Relaxed surfaces of Ir5Sn7 (I4mm)

Miller indices refer to the conventional cell with roughly a = 8.6 Å, c = 6.5 Å. A slab's termination, or an adsorbate's site, needn't be the most stable one. Unless it was free, the lattice is the bulk crystal's, which may come from another functional.

A (211) slab (20 Ir and 28 Sn atoms), relaxed in r2SCAN with the first 20 atoms held:
48
Lattice="6.8817 0 0 2.2721 10.5214 0 0 0 27.0716" pbc="T T F"
Ir 5.347 5.835 11.153
Ir 7.652 4.034 11.699
Ir 8.844 9.282 11.768
Sn 7.625 6.871 11.884
Sn 6.864 1.529 12.348
Sn 2.936 2.518 12.524
Sn 4.117 7.71 12.475
Ir 4.579 10.429 12.577
Sn 5.328 4.362 13.304
Sn 6.839 9.542 13.768
Sn 1.399 4.86 14.176
Ir 1.962 7.571 14.194
Ir 2.274 10.518 14.457
Ir 4.579 8.717 15.003
Ir 3.499 3.444 15.072
Sn 2.28 1.033 15.188
Sn 3.791 6.213 15.652
Sn 5.654 1.872 15.779
Sn 6.744 7.201 15.828
Ir 6.115 4.591 15.881
Sn 6.134 0.017 7.125
Sn 2.789 6.127 7.629
Ir 3.546 8.827 7.83
Ir 1.536 1.056 7.982
Sn 3.816 2.278 8.414
Ir 6.105 10.007 8.406
Ir 4.913 4.664 8.696
Sn 5.462 7.291 8.75
Sn 7.171 3.121 8.93
Sn 8.253 8.411 9.247
Ir 7.601 5.795 9.36
Sn 3.818 10.167 10.081
Sn 2.99 4.875 10.508
Sn 4.5 0.25 10.838
Ir 5.059 2.875 10.923
Sn 2.236 9.065 16.543
Sn 1.497 3.697 17.137
Ir 3.533 1.748 17.465
Sn 5.199 9.456 17.621
Ir 3.844 4.658 17.751
Ir 6.088 2.874 18.272
Ir 7.374 8.032 18.314
Sn 6.178 5.657 18.573
Sn 2.714 6.694 18.881
Sn 5.283 0.288 19.025
Ir 2.918 9.381 18.98
Sn 1.351 1.392 19.131
Sn 3.877 3.097 19.962

A (211) slab (40 Ir and 56 Sn atoms), relaxed in r2SCAN with the first 34 atoms held:
96
Lattice="10.7639 0 0 -2.9053 13.4532 0 0 0 27.5357" pbc="T T F"
Ir -0.002 5.466 11.617
Ir -1.455 12.193 11.617
Ir 4.105 2.776 12.232
Ir 9.487 2.833 12.163
Ir 2.653 9.502 12.232
Ir 8.035 9.559 12.163
Sn 1.491 3.458 12.348
Sn 0.038 10.185 12.348
Sn 6.873 3.074 12.812
Sn 5.42 9.801 12.812
Sn 3.023 0.337 12.939
Sn 1.57 7.064 12.939
Sn 8.463 0.396 12.988
Ir 5.778 0.46 13.041
Sn 7.01 7.123 12.988
Ir 4.326 7.186 13.041
Sn 9.318 5.174 13.768
Sn 7.865 11.901 13.768
Sn 3.936 4.79 14.232
Sn 2.483 11.517 14.232
Sn -0.336 2.392 14.64
Sn -1.789 9.119 14.64
Ir 2.432 2.414 14.658
Ir 0.98 9.141 14.658
Ir 5.38 2.732 14.921
Ir 3.927 9.458 14.921
Ir 9.487 0.041 15.536
Ir 4.105 0.099 15.467
Ir 2.653 6.825 15.467
Ir 8.035 6.768 15.536
Sn 6.873 0.724 15.652
Sn 5.42 7.451 15.652
Sn 1.491 0.34 16.116
Sn 0.038 7.067 16.116
Sn -2.065 10.486 7.246
Sn 5.247 3.473 7.579
Sn 3.788 10.192 7.594
Sn -0.232 7.939 8.002
Sn 1.228 1.309 8.085
Ir 4.006 1.148 8.297
Ir 2.534 7.843 8.283
Ir 6.752 1.463 8.44
Ir 5.275 8.175 8.445
Ir 4.244 5.605 8.869
Sn 6.947 6.199 8.878
Ir 2.786 12.332 8.88
Sn 5.521 12.955 8.868
Ir 9.513 5.662 9.148
Ir 8.092 12.319 9.075
Sn 1.453 5.643 9.232
Sn 8.504 3.118 9.402
Sn 0.051 12.465 9.376
Sn 6.905 9.783 9.622
Sn 3.141 3.18 9.717
Sn 1.649 9.878 9.694
Ir 0.437 3.244 9.821
Ir -1.044 9.994 9.769
Sn 5.394 1.173 10.548
Sn 3.879 7.86 10.543
Sn 0 0.833 10.953
Sn -1.414 7.579 10.954
Sn 5.125 5.117 11.309
Sn 3.675 11.838 11.304
Ir 7.81 5.124 11.393
Ir 6.373 11.864 11.375
Sn 6.937 4.309 16.293
Sn 1.589 4.412 16.294
Sn 0.143 11.126 16.302
Sn 5.474 11.055 16.26
Ir 8.253 11.184 16.306
Ir 9.691 4.454 16.355
Sn 3.92 2.473 16.996
Sn 2.486 9.206 16.999
Sn 9.34 2.057 17.628
Sn 7.878 8.786 17.611
Ir 6.384 6.387 17.938
Ir 4.949 13.141 17.963
Sn 3.466 6.402 18.117
Sn 2.011 13.106 18.083
Ir 9.311 6.699 18.223
Ir 7.827 13.391 18.157
Ir 6.57 10.848 18.656
Ir 2.552 3.95 18.777
Ir 8.022 4.12 18.758
Ir 1.118 10.697 18.788
Sn -0.01 4.624 19.063
Sn -1.46 11.4 19.052
Sn 1.674 1.487 19.358
Ir 4.369 1.878 19.436
Sn 0.283 8.243 19.369
Ir 2.947 8.673 19.438
Sn 6.989 1.714 19.48
Sn 5.306 4.371 19.478
Sn 3.966 11.167 19.52
Sn 5.556 8.453 19.555
Sn 7.783 6.334 20.431

A (001) slab (40 Ir and 56 Sn atoms), relaxed in r2SCAN with the first 32 atoms held:
96
Lattice="8.5771 0 0 0 17.1542 0 0 0 27.4228" pbc="T T F"
Ir 4.289 2.189 12.203
Ir 2.189 4.289 12.203
Ir 6.388 4.289 12.203
Ir 4.289 6.388 12.203
Ir 4.289 10.766 12.203
Ir 2.189 12.866 12.203
Ir 6.388 12.866 12.203
Ir 4.289 14.965 12.203
Sn 0 0 13.663
Sn 0 8.577 13.663
Sn 4.289 0 13.759
Sn 0 4.289 13.759
Sn 4.289 8.577 13.759
Sn 0 12.866 13.759
Ir 4.289 4.289 14.312
Ir 4.289 12.866 14.312
Sn 2.446 2.446 14.353
Sn 6.132 2.446 14.353
Sn 2.446 6.132 14.353
Sn 6.132 6.132 14.353
Sn 2.446 11.023 14.353
Sn 6.132 11.023 14.353
Sn 2.446 14.709 14.353
Sn 6.132 14.709 14.353
Ir 2.1 0 15.455
Ir 6.478 0 15.455
Ir 0 2.1 15.455
Ir 0 6.478 15.455
Ir 2.1 8.577 15.455
Ir 6.478 8.577 15.455
Ir 0 10.677 15.455
Ir 0 15.055 15.455
Sn 0 0 6.992
Sn 0 8.577 7.053
Sn 4.289 8.577 7.311
Sn 2.41 2.373 7.915
Sn 6.167 2.373 7.915
Ir 4.289 4.235 7.913
Sn 2.33 6.001 7.926
Sn 6.247 6.001 7.926
Sn 2.33 11.154 7.926
Sn 6.247 11.154 7.926
Ir 4.289 12.919 7.913
Sn 2.41 14.781 7.915
Sn 6.167 14.781 7.915
Ir 1.973 0 9.046
Ir 6.604 0 9.046
Ir 0 1.986 9.04
Ir 0 6.612 9.018
Ir 2.109 8.577 8.964
Ir 6.468 8.577 8.964
Ir 0 10.543 9.018
Ir 0 15.169 9.04
Sn 4.289 0 10.247
Sn 0 4.281 10.278
Sn 0 12.873 10.278
Sn 4.289 4.28 10.439
Sn 4.289 12.875 10.439
Sn 4.289 8.577 10.489
Ir 0 0 11.123
Sn 1.847 1.843 11.138
Sn 6.73 1.843 11.138
Sn 1.841 6.722 11.109
Sn 6.736 6.722 11.109
Ir 0 8.577 11.069
Sn 1.841 10.432 11.109
Sn 6.736 10.432 11.109
Sn 1.847 15.311 11.138
Sn 6.73 15.311 11.138
Sn 4.289 4.227 16.824
Sn 4.289 12.927 16.824
Sn 4.289 0 16.916
Sn 0 4.288 16.907
Sn 0 12.866 16.907
Sn 4.289 8.577 17.041
Ir 0 0 17.345
Ir 0 8.577 17.321
Sn 1.767 6.824 17.928
Sn 6.81 6.824 17.928
Sn 1.767 10.33 17.928
Sn 6.81 10.33 17.928
Sn 1.757 1.752 17.977
Sn 6.82 1.752 17.977
Sn 1.757 15.402 17.977
Sn 6.82 15.402 17.977
Ir 4.289 6.258 18.368
Ir 4.289 10.896 18.368
Ir 4.289 2.184 18.548
Ir 2.179 4.28 18.54
Ir 6.398 4.28 18.54
Ir 2.179 12.874 18.54
Ir 6.398 12.874 18.54
Ir 4.289 14.97 18.548
Sn 4.289 0 19.99
Sn 0 4.313 19.974
Sn 0 12.841 19.974

A (111) slab (25 Ir and 35 Sn atoms), relaxed in r2SCAN with the first 24 atoms held:
60
Lattice="10.7639 0 0 -3.9293 10.0211 0 0 0 25.5677" pbc="T T F"
Sn 9.194 1.071 11.595
Sn 3.754 1.11 11.661
Ir 6.438 1.153 11.732
Ir 8.111 3.606 11.732
Ir 2.729 3.683 11.685
Ir 4.402 6.136 11.685
Sn 7.171 6.121 11.661
Sn -2.483 9.035 11.755
Ir 1.455 6.349 12.038
Sn -0.038 4.213 12.066
Sn 2.899 8.519 12.066
Sn 5.344 3.697 12.378
Sn -0.118 7.421 13.813
Ir 8.111 0.012 13.903
Sn 1.789 2.45 13.879
Ir 9.784 2.465 13.903
Ir -2.873 7.504 13.949
Sn 5.206 7.461 13.879
Ir -1.2 9.957 13.949
Sn 2.899 5.364 13.972
Sn 5.344 0.542 14.284
Ir 6.837 2.678 14.256
Sn 8.281 4.849 14.284
Sn 10.725 0.026 14.595
Sn -1.94 8.664 7.09
Sn 0.179 3.676 7.301
Sn 3.478 8.513 7.301
Ir 6.572 1.12 7.422
Sn 3.835 1.561 7.44
Ir 8.191 3.494 7.422
Sn 6.781 5.881 7.44
Ir 1.194 1.152 7.551
Ir 6.198 8.489 7.551
Sn 9.267 1.021 7.682
Ir 5.441 3.63 7.74
Sn 3.693 4.822 9.193
Sn -1.698 4.852 9.457
Ir -2.63 7.364 9.48
Ir -0.981 9.781 9.48
Sn 1.698 9.831 9.457
Sn 6.86 2.662 9.597
Ir 1 4.818 9.613
Ir 2.714 7.332 9.613
Ir 10.754 0.007 9.803
Sn 1.444 2.193 9.909
Sn 5.32 7.876 9.909
Sn 0.02 7.328 9.97
Sn 5.191 3.801 15.865
Sn -0.137 3.849 16.074
Ir 2.533 3.817 16.102
Ir -1.156 6.343 16.059
Ir 4.206 6.27 16.102
Sn 3.201 8.744 16.074
Ir 0.507 8.782 16.059
Sn 8.339 1.654 16.252
Ir -2.308 8.915 16.27
Sn 2.874 1.17 16.579
Sn 6.795 6.919 16.579
Sn 1.512 6.31 16.881
Sn -0.946 7.986 18.298

A (101) slab (20 Ir and 28 Sn atoms), relaxed in r2SCAN with the first 16 atoms held:
48
Lattice="6.8817 0 0 -3.073 13.4159 0 0 0 24.6844" pbc="T T F"
Sn 6.009 0.696 10.755
Ir 3.843 2.421 10.784
Sn 4.472 7.404 10.755
Ir 2.307 9.129 10.784
Ir 1.538 4.258 11.196
Ir 0.002 10.966 11.196
Sn 1.519 1.917 12.342
Sn 3.816 4.799 12.342
Sn -0.018 8.625 12.342
Sn 2.28 11.507 12.342
Sn 4.472 1.92 13.346
Sn 0.308 5.238 13.27
Sn 2.936 8.628 13.346
Sn -1.228 11.946 13.27
Ir 6.572 0.247 13.429
Ir 5.035 6.955 13.429
Sn -1.501 9.23 7.146
Sn 2.781 6.343 7.227
Sn 3.07 2.948 8.002
Sn 1.842 9.587 8.029
Sn -1.021 6.27 8.064
Sn -2.541 12.976 8.231
Ir 1.13 4.737 8.506
Ir -0.414 11.203 8.496
Ir 3.808 5.14 9.539
Ir 1.233 1.836 9.638
Ir -0.314 8.54 9.565
Ir 2.271 11.786 9.617
Sn -0.825 3.657 9.938
Sn 0.071 13.387 9.924
Sn -2.352 10.456 10.139
Sn 1.473 6.684 10.218
Ir 0.779 7.538 14.62
Ir 2.289 0.897 14.688
Ir 5.031 4.287 14.674
Ir 3.356 11.018 14.679
Sn 2.99 6.246 15.42
Sn -0.092 2.38 15.558
Sn 1.12 9.959 15.612
Sn 2.863 3.218 15.903
Ir 0.713 4.921 15.905
Ir -0.894 11.687 15.859
Sn 1.307 13.152 15.956
Ir -2.977 13.256 16.01
Ir -1.479 6.829 16.073
Sn -2.057 9.347 16.119
Sn 5.371 4.621 17.519
Sn 0.737 7.26 17.459

A (112) slab (20 Ir and 28 Sn atoms), relaxed in r2SCAN with the first 20 atoms held:
48
Lattice="6.8817 0 0 0 12.1299 0 0 0 25.1979" pbc="T T F"
Ir 0.002 0 10.598
Sn 6.864 2.606 10.634
Sn 6.864 9.523 10.634
Ir 5.035 4.58 10.903
Ir 5.035 7.55 10.903
Sn 2.936 3.032 11.543
Sn 2.936 9.097 11.543
Sn 2.28 0 11.866
Ir 0.77 4.58 12.306
Sn 3.03 6.065 12.268
Ir 0.77 7.55 12.306
Sn 5.654 0 12.892
Sn 5.328 3.459 13.5
Ir 5.347 6.065 13.463
Sn 5.328 8.671 13.5
Ir 3.499 1.485 13.769
Ir 3.499 10.645 13.769
Sn 1.399 3.032 14.409
Sn 1.399 9.097 14.409
Sn 0.743 6.065 14.731
Sn 1.533 0 7.153
Sn 1.302 3.491 7.757
Sn 1.302 8.638 7.757
Ir 1.636 6.065 7.898
Ir 6.527 1.535 8.285
Ir 6.527 10.595 8.285
Sn 4.363 3.04 8.553
Sn 4.363 9.09 8.553
Sn 3.924 6.065 8.95
Sn 4.53 0 9.256
Ir 2.303 1.484 9.435
Ir 2.303 10.646 9.435
Sn 0.307 6.065 10.033
Ir 6.098 1.479 15.125
Ir 6.098 10.651 15.125
Sn 1.46 0 15.25
Sn 4.082 6.065 15.677
Ir 3.894 0 16.103
Ir 1.925 4.586 16.605
Ir 1.925 7.544 16.605
Sn 3.517 2.448 16.921
Sn 3.517 9.682 16.921
Sn 6.669 3.115 17.144
Sn 6.669 9.015 17.144
Sn 6.043 0 17.64
Ir 4.685 4.669 17.76
Ir 4.685 7.461 17.76
Sn 0.107 6.065 18.029

A (312) slab (25 Ir and 35 Sn atoms), relaxed in r2SCAN with the first 26 atoms held:
60
Lattice="6.8817 0 0 0.7356 16.6895 0 0 0 25.8637" pbc="T T F"
Ir 3.042 14.813 10.817
Ir 4.579 10.595 10.861
Sn 2.255 12.23 10.957
Sn 1.399 4.819 11.326
Sn 5.208 13.164 11.326
Sn 2.28 0.868 11.56
Ir 3.499 3.255 11.924
Ir 1.962 7.473 11.88
Sn 6.839 9.49 11.853
Sn 5.654 1.573 12.306
Sn 0.718 14.818 12.455
Ir 2.274 10.311 12.721
Ir 6.115 4.219 12.943
Ir 4.579 8.437 12.9
Sn 3.791 5.854 13.04
Sn 6.744 6.788 13.409
Sn 3.671 15.133 13.409
Sn 4.552 11.182 13.643
Sn 1.494 3.113 13.935
Ir 3.499 1.097 13.963
Ir 5.771 13.568 14.007
Sn 1.044 11.886 14.389
Sn 2.255 8.441 14.538
Ir 3.811 3.934 14.804
Ir 6.115 2.061 14.983
Ir 1.506 14.532 15.026
Sn 4.28 1.111 7.302
Sn 3.106 5.473 7.617
Sn 0.388 2.164 7.943
Ir 5.101 3.643 7.935
Sn 2.248 14.615 8.072
Ir 7.18 16.412 8.105
Ir 0.791 4.686 8.72
Ir 5.388 6.272 8.679
Ir 2.236 0.433 8.883
Sn 2.936 2.988 9.325
Sn 0.788 7.375 9.34
Sn 6.647 11.276 9.259
Sn 5.252 15.779 9.702
Ir 7.3 13.882 9.914
Sn 4.115 8.077 10.005
Ir 1.887 9.683 10.051
Sn 5.4 4.431 10.429
Ir 6.87 0.002 10.676
Sn 6.03 16.174 15.246
Sn 1.334 0.443 15.494
Sn 5.203 8.546 15.606
Sn 6.16 4.709 15.804
Ir 0.493 7.065 16.023
Ir 5.845 11.245 15.96
Sn 2.7 5.649 16.347
Sn 3.552 13.76 16.522
Ir 6.078 13.956 16.619
Sn 3.89 1.993 16.673
Ir 2.943 8.242 16.975
Ir 1.429 12.255 17.023
Sn 0.693 9.611 17.286
Sn 3.618 10.762 17.389
Sn 1.176 14.964 17.993
Sn 6.069 12.248 18.661
